Relaxed structures: amorphous As16Se52Te32

A learned potential made each cell by melting and quenching, and DFT then relaxed it at 0 K.

A cell of the glass, with its volume free (As16Se52Te32), relaxed in r2SCAN+rVV10:
100
Lattice="14.6169 0 0 0 14.6169 0 0 0 14.6169" pbc="T T T"
Te 8.011 7.202 0.005
Te 13.755 1.634 0.385
Se 8.613 0.352 0.579
Se 7.201 3.984 0.557
Se 3.527 14.375 0.94
As 9.835 2.362 1.116
Te 3.302 5.301 1.283
As 8.518 11.037 1.321
As 0.452 11.435 1.389
Se 6.584 12.477 1.613
Te 6.328 5.911 1.828
As 12.75 12.22 1.827
Se 11.548 7.182 1.997
Se 4.855 8.914 2.102
Te 5.247 1.507 2.24
Se 12.002 1.531 2.176
As 7.754 14.33 2.728
As 3.389 12.988 2.866
Te 13.517 8.492 3.011
Te 14.258 4.756 3.169
Se 8.377 9.505 3.181
Te 1.511 2.662 3.304
Te 2.654 8.254 3.256
Se 1.053 12.724 3.398
Se 9.755 12.882 3.416
Te 10.801 5.261 3.504
Se 12.287 10.647 3.601
Se 9.283 2.175 4.196
Te 3.682 0.566 4.441
Te 6.925 3.105 4.379
As 8.587 11.244 4.813
Se 6.262 12.036 4.824
Te 14.416 0.959 4.854
Te 3.722 4.608 4.937
Se 8.952 6.403 4.926
Se 5.455 6.397 5.468
Se 14.53 5.728 5.55
Te 3.969 8.507 5.715
Te 10.321 14.605 5.997
Te 6.049 1.135 6.344
Se 0.413 10.733 6.303
Se 1.485 0.089 6.49
As 0.263 3.643 6.701
Te 13.218 8.933 6.791
Se 9.269 5.238 6.928
Se 7.441 8.931 6.941
Se 11.325 12.501 7.199
Te 5.824 11.703 7.363
Se 12.666 3.045 7.46
Te 3.675 3.332 7.599
Se 11.163 6.455 7.705
Se 4.405 13.768 7.711
Se 9.546 9.434 7.87
Se 7.704 2.143 8.163
Te 1.968 7.578 8.172
As 9.22 11.838 8.174
Te 1.957 10.368 8.31
Se 9.404 0.533 8.374
Se 5.551 4.535 8.56
Se 1.451 4.525 8.656
Te 6.162 7.762 8.934
Se 0.021 13.356 8.875
As 12.137 4.752 9.126
As 14.596 1.07 9.412
Te 12.861 9.124 9.469
Se 10.13 3.625 9.69
Te 5.171 0.969 10.118
Te 0.27 7.393 10.379
As 4.905 10.99 10.525
As 7.357 13.333 10.497
Se 12.507 1.304 10.594
Se 6.8 9.537 10.629
Se 9.51 12.107 10.56
Se 9.094 7.207 10.672
Se 13.659 12.193 10.755
Te 8.002 4.971 11.24
Se 1.375 1.416 11.5
Se 3.292 9.439 11.456
Se 8.467 0.474 11.676
Te 3.761 4.647 11.652
Te 3.288 14.354 11.735
Se 5.651 6.263 12.006
Se 6.628 1.97 12.056
Se 5.934 12.361 12.277
Te 13.448 14.224 12.398
Se 12.193 6.108 12.45
Se 10.534 7.771 12.476
As 1.883 11.155 12.65
Se 10.575 2.614 13.398
Se 0.257 9.577 13.473
Se 11.18 13.428 13.562
Te 3.801 3.334 14.081
As 11.471 4.687 14.268
As 4.152 8.799 14.305
Se 7.33 9.628 14.273
Se 11.737 11.334 14.412
Se 0.741 13.22 14.449
Se 13.85 4.158 14.515
Te 1.725 7.595 14.526
Se 3.435 11.067 14.547

A cell of the glass, with its volume free (As16Se52Te32), relaxed in r2SCAN+rVV10:
100
Lattice="14.6788 0 0 0 14.6788 0 0 0 14.6788" pbc="T T T"
Se 10.551 2.884 0.219
Se 11.732 6.514 0.281
Se 6.433 0.639 0.546
Se 3.832 3.165 0.482
Te 1.326 2.623 0.733
Te 14.415 13.335 0.655
Te 10.637 13.327 0.873
Se 7.886 4.928 1.023
Te 5.124 9.719 1.185
Se 1.519 11.639 1.379
Se 1.86 0.294 1.549
Te 12.288 4.245 1.487
Se 10.958 10.88 1.657
Te 0.057 7.929 1.852
As 5.964 5.956 2.096
Se 6.872 8.172 2.538
Te 6.811 11.73 2.614
Se 12.855 1.367 2.853
Se 2.711 5.397 2.873
Se 4.907 13.389 2.894
Se 1.71 8.843 3.54
As 0.696 4.104 3.591
Te 10.638 14.144 3.601
Se 11.993 8.704 3.699
As 11.519 11.119 3.985
Se 13.925 11.812 4.079
As 3.297 12.09 4.23
As 0.896 0.389 4.303
Se 6.395 5.314 4.406
Te 7.168 1.877 4.481
Se 2.167 2.445 4.477
Se 8.477 12.91 4.603
As 2.408 6.813 4.738
As 10.069 7.777 4.701
Te 12.964 2.614 5.053
Te 8.691 10.159 5.139
Te 5.851 7.72 5.215
Se 0.258 5.84 5.366
Se 9.323 2.812 5.563
Se 2.637 13.945 5.6
Se 4.982 11.118 5.729
Te 0.216 10.372 5.917
Te 5.279 2.319 6.35
Se 14.197 0.856 6.429
Se 11.507 7.246 6.599
As 8.668 4.756 6.938
Se 10.152 0.244 6.98
Se 11.064 5.013 7.351
Se 5.47 6.643 7.647
As 5.23 14.653 7.577
Te 10.756 10.064 7.657
Te 3.435 5.157 7.846
Te 3.639 10.279 7.766
Te 1.411 7.043 7.993
Se 14.197 11.792 8.023
Se 7.76 12.479 8.367
Te 11.598 1.696 8.503
Te 10.312 12.778 8.49
Se 7.972 3.508 8.929
Te 8.459 7.263 8.995
Te 2.044 13.512 9.1
Se 7.09 14.611 9.108
Se 3.671 0.878 9.178
Te 14.573 3.337 9.328
Se 13.879 5.919 9.469
Te 12.914 10.115 9.482
Se 4.861 11.563 9.588
Te 14.499 0.22 9.864
As 6.354 9.631 10.082
As 7.109 5.328 10.29
Se 1.973 8.249 10.341
Se 10.173 1.821 10.626
Se 10.384 7.585 10.615
Te 11.59 5.298 10.834
Se 3.908 7.153 11.035
Se 8.318 10.594 11.114
Se 3.166 3.521 11.517
As 0.772 3.311 11.889
Se 0.322 11.747 11.946
Se 11.34 0.287 12.047
Se 6.198 2.209 12.224
Se 8.512 4.85 12.207
Se 5.427 8.778 12.183
Se 0.615 0.926 12.26
Te 2.573 10.68 12.329
Se 5.874 13.219 12.35
Se 8.185 13.792 12.426
Te 13.072 6.59 12.813
Se 11.239 11.767 12.999
As 4.86 0.552 13.38
As 3.767 4.879 13.434
As 8.019 1.264 13.528
Te 12.629 1.891 13.559
Te 7.56 10.182 13.58
Se 1.477 5.686 13.682
As 7.305 6.264 13.778
Te 13.382 10.889 13.9
Se 8.873 8.087 14.197
Se 1.472 7.953 14.396
Te 3.574 12.104 14.547

A cell of the glass, with its volume free (As16Se52Te32), relaxed in r2SCAN+rVV10:
100
Lattice="14.8702 0 0 0 14.8702 0 0 0 14.8702" pbc="T T T"
Se 12.146 3.634 0.164
Se 14.183 8.379 0.316
Se 2.624 12.186 0.325
Se 10.326 10.415 0.653
Se 11.03 6.968 0.997
Se 8.46 2.073 1.141
As 10.43 12.763 1.18
Se 8.021 13.153 1.338
Te 2.7 1.063 1.45
Te 13.95 5.715 1.524
Te 4.375 13.769 1.494
As 2.906 10.305 1.762
Se 5.335 10.367 1.754
Te 1.899 5.96 1.965
Te 14.484 14.304 2.188
Te 5.133 7.085 2.268
As 8.378 0.175 2.759
Se 14.823 3.477 2.786
Te 9.967 5.008 2.879
Te 5.875 4.543 2.998
Se 6.107 0.932 3.091
Te 8.784 7.63 3.253
Se 10.935 12.409 3.502
Te 12.224 14.674 3.666
Se 3.625 3.617 3.817
Te 12.051 9.285 3.901
Se 2.328 11.078 3.969
As 0.733 9.222 4.139
Se 13.016 3.023 4.22
As 5.666 10.295 4.231
Se 8.024 10.087 4.287
Se 13.008 6.968 4.477
Se 4.903 8.051 4.734
Te 4.62 14.473 4.904
Se 13.884 10.541 5.21
Se 1.246 1.376 5.329
Se 0.639 13.967 5.344
Te 9.351 4.44 5.555
Se 2.983 4.678 5.798
Te 8.143 6.865 5.826
Se 1.534 7.989 6.049
Te 9.934 0.489 6.099
Te 14.275 2.699 6.427
Te 7.956 13.566 6.649
Se 6.014 0.384 6.928
Te 12.709 6.708 6.993
Te 2.516 13.224 7.016
Se 5.68 10.963 7.341
Se 3.304 3.026 7.481
As 14.644 8.467 7.618
Se 11.151 9.552 7.71
As 12.367 13.07 8.041
Se 10.33 11.738 8.165
Se 11.242 0.318 8.278
As 6.187 8.863 8.266
Se 3.984 8.024 8.831
Te 1.478 0.097 8.904
Se 9.617 3.228 8.943
Se 6.601 4.088 9.071
Se 2.568 9.899 9.132
Te 5.123 12.998 9.245
Se 4.282 4.154 9.284
Se 0.494 6.946 9.39
Te 7.415 1.71 9.812
Se 11.158 8.425 9.801
As 0.456 12.744 9.881
Te 8.891 7.25 9.991
Se 13.054 13.425 10.326
Se 7.296 9.199 10.409
Se 7.997 13.329 10.73
Te 4.76 0.685 10.871
As 10.843 2.62 10.866
As 1.505 8.585 10.871
Te 13.991 4.17 10.97
Se 14.356 9.911 11.153
Se 4.865 11.49 11.281
Se 11.561 4.879 11.462
Se 10.443 10.981 11.74
Se 1.299 13.092 12.082
Se 14.089 1.942 12.154
Se 2.762 5.077 12.303
Te 10.066 13.48 12.267
Se 8.979 2.022 12.386
As 6.627 12.563 12.564
Se 5.524 3.428 12.717
Se 0.718 6.005 13.005
As 0.372 11.072 13.091
Se 5.542 14.646 13.115
Te 7.539 4.947 13.461
As 11.749 10.123 13.537
Te 9.838 7.22 13.631
Te 5.739 7.059 13.743
Se 2.552 1.765 13.879
Se 13.177 12.035 13.914
As 3.709 3.869 14.205
Te 7.758 8.905 14.44
As 14.294 2.579 14.536
Te 10.533 1.53 14.637
Se 13.798 0.205 14.713
Te 1.681 7.823 14.695

A cell of the glass, with its volume free (As16Se52Te32), relaxed in r2SCAN+rVV10:
100
Lattice="14.6385 0 0 0 14.6385 0 0 0 14.6385" pbc="T T T"
Te 2.394 8.476 0.092
As 6.992 11.328 0.131
Se 9.148 0.515 0.419
As 13.259 4.25 0.545
Te 6.644 0.654 0.614
Se 8.014 9.2 0.861
Se 2.963 2.01 0.951
Se 4.814 11.423 1.138
Se 10.853 12.003 1.2
Se 7.791 4.798 1.479
Te 0.426 9.58 1.744
Te 3.473 5.797 1.769
Se 14.206 6.117 1.751
Se 10.256 6.88 2.13
Te 13.353 0.784 2.228
Te 6.137 2.944 2.203
Se 1.659 11.699 2.299
As 9.939 13.904 2.372
Se 10.554 3.205 2.543
Te 1.862 0.686 2.948
Se 4.609 7.568 3.231
Se 7.798 13.024 3.157
Te 11.445 10.841 3.403
As 9.214 4.985 3.477
Te 5.665 10.937 3.582
Se 4.348 0.287 3.829
Te 12.639 6.722 3.799
Te 9.256 8.821 3.818
Te 12.579 2.898 4.163
Te 1.629 5.014 4.319
Te 13.825 13.438 4.333
Te 7.96 2.345 4.596
As 5.423 5.814 4.67
As 4.061 2.422 4.838
Te 2.949 11.314 4.77
Se 0.248 6.939 5.243
As 8.977 12.422 5.287
Se 0.695 10.105 5.45
Te 11.651 0.273 5.681
Se 7.712 10.462 5.788
Se 10.425 7.816 5.884
Se 11.129 4.337 6.067
Se 3.418 5.436 6.116
Se 6.689 7.179 6.14
Se 6.019 2.626 6.295
Te 12.275 9.805 6.552
Se 2.559 2.002 6.71
Se 7.856 14.006 6.758
Te 9.823 2.347 6.942
Se 4.117 9.857 6.857
Te 14.257 11.966 7.011
Se 2.709 14.358 7.091
As 6.103 12.524 7.412
As 2.32 8.426 7.527
Se 13.477 2.875 7.777
Te 7.547 5.252 7.798
As 0.723 4.522 8.136
Te 10.403 11.303 8.064
Te 11.888 13.617 8.278
Se 14.129 6.554 8.513
Te 4.699 14.371 8.743
Se 14.482 1.065 8.889
Se 9.293 6.789 8.875
Se 3.748 6.988 8.972
Te 3.014 11.768 9.218
Se 7.105 11.336 9.297
Se 1.179 9.746 9.354
Se 7.763 1.09 9.763
As 8.581 3.381 9.934
Se 1.185 4.09 10.4
Te 7.996 8.167 10.587
Se 10.914 3.023 10.678
Te 5.366 4.656 10.738
Se 12.041 8.103 10.836
Se 4.253 8.395 10.77
Se 1.711 13.256 10.9
Te 13.717 5.973 10.999
As 5.781 12.127 11.214
Te 13.988 1.728 11.317
As 1.946 8.472 11.4
Se 12.841 11.219 11.52
Se 4.429 1.206 11.918
As 6.9 1.086 12.035
Se 7.642 4.213 11.965
Se 12.216 14.6 12.187
Se 7.427 13.424 12.431
As 13.18 9.126 12.641
Se 6.161 10.246 12.706
Se 8.793 7.185 12.795
Se 4.073 4.484 12.916
Se 2.12 10.316 12.902
Te 3.248 13.772 12.861
Te 10.583 3.267 13.171
Se 13.4 12.858 13.169
As 9.502 9.37 13.553
Se 0.592 4.277 13.771
Se 11.689 5.494 13.804
Se 1.348 2.012 13.869
Te 5.171 6.453 14.171
Se 11.658 8.969 14.573

A cell of the glass, with its volume free (As16Se52Te32), relaxed in r2SCAN+rVV10:
100
Lattice="14.7088 0 0 0 14.7088 0 0 0 14.7088" pbc="T T T"
As 13.559 12.115 0.017
Se 10.919 14.08 0.397
Se 4.058 8.875 0.45
As 9.902 9.735 0.617
Se 1.42 1.074 0.89
As 1.65 3.463 0.911
Te 6.085 5.445 1.039
Te 2.405 7.221 1.245
Te 8.546 13.417 1.216
Te 6.484 8.085 1.416
Se 11.234 3.353 1.474
Se 9.257 7.574 1.476
Se 2.564 11.341 1.741
Se 14.308 9.271 2.247
Se 12.155 5.305 2.399
Se 8.94 11.066 2.413
Se 0.977 12.962 2.47
Te 14.19 1.263 2.554
As 12.067 9.648 2.879
Te 9.555 2.412 3.18
Se 6.245 0.532 3.387
Se 12.195 11.986 3.501
Se 3.566 10.656 3.714
Te 5.248 4.701 3.819
Se 0.801 5.37 4.027
As 13.424 4.159 4.166
Te 2.227 8.478 4.164
As 14.463 11.743 4.219
Te 9.189 5.888 4.433
As 0.999 0.456 4.591
As 2.177 3.425 4.711
Te 7.898 13.772 4.854
Se 11.197 1.732 4.999
Te 6.153 7.016 5.022
Se 12.232 8.581 5.062
Te 4.528 0.62 5.374
Te 9.72 8.458 5.359
Se 14.264 13.687 5.757
Se 3.928 7.983 6.002
Se 12.443 5.3 6.068
Te 5.693 12.512 6.082
Se 0.667 2.288 6.217
Se 3.687 4.513 6.264
Se 9.772 11.89 6.442
Se 8.953 4.401 6.527
Se 6.726 10.117 6.721
As 11.136 3.404 6.838
Se 6.189 1.886 6.903
Se 0.37 8.489 7.296
Se 0.598 6.169 7.633
Se 2.812 0.309 7.882
Te 11.143 13.565 8.022
As 8.678 10.462 8.055
Se 3.188 11.349 8.052
Se 9.451 0.856 8.236
As 4.524 2.979 8.218
Se 13.576 11.288 8.164
As 12.999 9.004 8.444
Se 2.703 6.073 8.7
Se 6.17 4.702 8.804
Te 9.731 6.666 8.826
Te 4.478 13.568 9.077
Te 6.055 8.321 9.387
Se 7.881 12.124 9.634
Te 13.136 0.751 9.686
Te 3.558 9.595 9.795
Te 12.913 4.69 9.954
Se 0.471 3.5 10.311
Se 5.806 1.219 10.425
As 10.049 12.601 10.475
Te 8.705 0.965 10.749
Se 13.664 8.251 10.714
Se 11.118 10.464 10.693
Te 13.998 12.589 10.742
Te 9.439 8.313 10.914
Te 2.198 5.27 11.067
As 5.95 4.547 11.208
Se 8.329 4.432 11.541
Te 2.926 13.214 11.455
Te 0.455 10.09 11.606
Te 11.526 1.25 11.804
Te 5.384 7.141 11.813
Se 11.721 3.907 12.014
Te 4.527 11.238 12.477
As 5.149 0.632 12.724
Se 2.893 1.554 12.677
Se 10.866 7.146 12.724
Se 0.088 13.455 13.182
Se 1.305 6.981 13.519
Se 11.358 12.329 13.585
As 7.606 12.395 13.61
Te 8.815 5.86 13.692
Se 8.07 10.025 13.679
Se 3.253 3.629 13.788
Te 8.421 1.298 14.081
Se 6.1 2.377 14.12
Se 14.381 3.723 14.241
Se 14.407 9.889 14.255
Se 14.091 6.017 14.551
Se 5.462 12.372 14.699

A cell of the glass, with its volume free (As16Se52Te32), relaxed in r2SCAN+rVV10:
100
Lattice="14.5845 0 0 0 14.5845 0 0 0 14.5845" pbc="T T T"
Se 8.66 6.632 0.189
Se 1.295 4.242 0.334
As 3.621 7.055 0.476
Te 8.626 13.468 0.539
Te 6.708 0.856 0.588
As 8.292 8.877 1.019
Se 13.99 10.626 1.015
Te 7.165 3.586 1.308
Se 2.213 8.808 1.38
Se 4.167 12.45 1.456
As 3.273 3.667 1.674
Se 2.536 1.31 1.807
Se 11.072 1.599 1.864
Se 12.656 5.124 1.96
As 0.383 5.674 2.118
Te 0.067 2.073 2.15
Se 10.281 8.405 2.394
Se 4.929 6.822 2.507
Te 11.878 13.848 2.492
Se 9.49 4.395 2.695
Te 5.534 9.302 2.837
Te 7.811 12.059 2.757
As 2.352 13.01 2.914
Te 11.572 10.158 3.77
Se 0.863 3.977 3.904
As 10.413 2.638 3.978
Se 1.969 10.908 4.147
Te 13.988 0.166 4.179
Se 4 14.167 4.292
Se 8.547 1.156 4.506
Te 12.248 5.822 4.626
Se 13.966 7.671 4.575
Se 6.02 3.828 4.65
Se 4.124 10.113 4.763
Te 9.798 12.147 4.758
Te 7.885 6.735 5.062
Te 1.746 6.659 5.156
Te 2.03 1.754 5.917
Se 7.981 10.755 6.056
As 7.485 2.533 6.167
Te 13.881 11.586 6.225
As 4.088 13.049 6.423
Te 4.424 4.573 6.485
Se 12.119 1.451 6.638
Te 9.211 8.571 6.614
Se 9.226 4.255 6.675
Te 5.547 7.22 6.726
Se 6.091 14.265 6.842
Se 11.587 11.286 7.236
Se 11.597 6.695 7.408
Se 0.449 3.067 7.516
Se 2.345 14.344 7.601
As 0.928 6.692 7.694
As 2.45 10.027 7.703
Se 0.083 9.689 7.786
Se 9.417 13.864 8.069
Te 10.531 2.637 8.246
Te 13.317 14.521 8.599
Se 1.835 4.622 8.69
Se 2.777 7.852 8.762
Te 4.821 1.107 8.871
Se 5.293 11.061 8.93
Se 6.631 7.351 8.994
As 11.338 12.891 9.113
Te 12.282 5.045 9.219
Se 7.185 2.093 9.44
Se 6.893 4.921 9.387
Se 3.001 11.476 9.579
As 7.897 13.231 9.874
Se 8.559 10.898 9.985
Se 13.398 7.333 10.245
Se 0.233 12.788 10.414
Te 1.026 1.526 10.866
As 6.414 10.155 10.885
Te 13.407 10.778 10.946
As 10.073 4.932 10.992
Te 3.567 2.704 11.139
Se 9.425 7.235 11.075
Te 3.491 5.799 11.464
Se 9.208 14.326 11.662
Te 6.114 5.094 11.816
Se 0.202 6.504 11.935
Te 7.364 1.493 12.001
Se 3.743 8.47 12.025
Te 13.298 3.305 12.196
Se 6.348 12.078 12.407
Te 4.143 13.377 12.43
Te 12.409 0.733 12.672
Se 11.838 11.924 12.667
Se 11.113 4.714 13.118
Se 1.773 0.926 13.284
As 10.274 7.71 13.287
Se 8.982 9.831 13.495
Se 5.252 8.275 13.799
Se 13.925 7.305 13.985
As 0.775 9.276 14.064
Se 3.015 11.795 14.077
Te 14.397 14.166 14.274
Se 4.801 3.418 14.452
Se 11.872 10.523 14.565
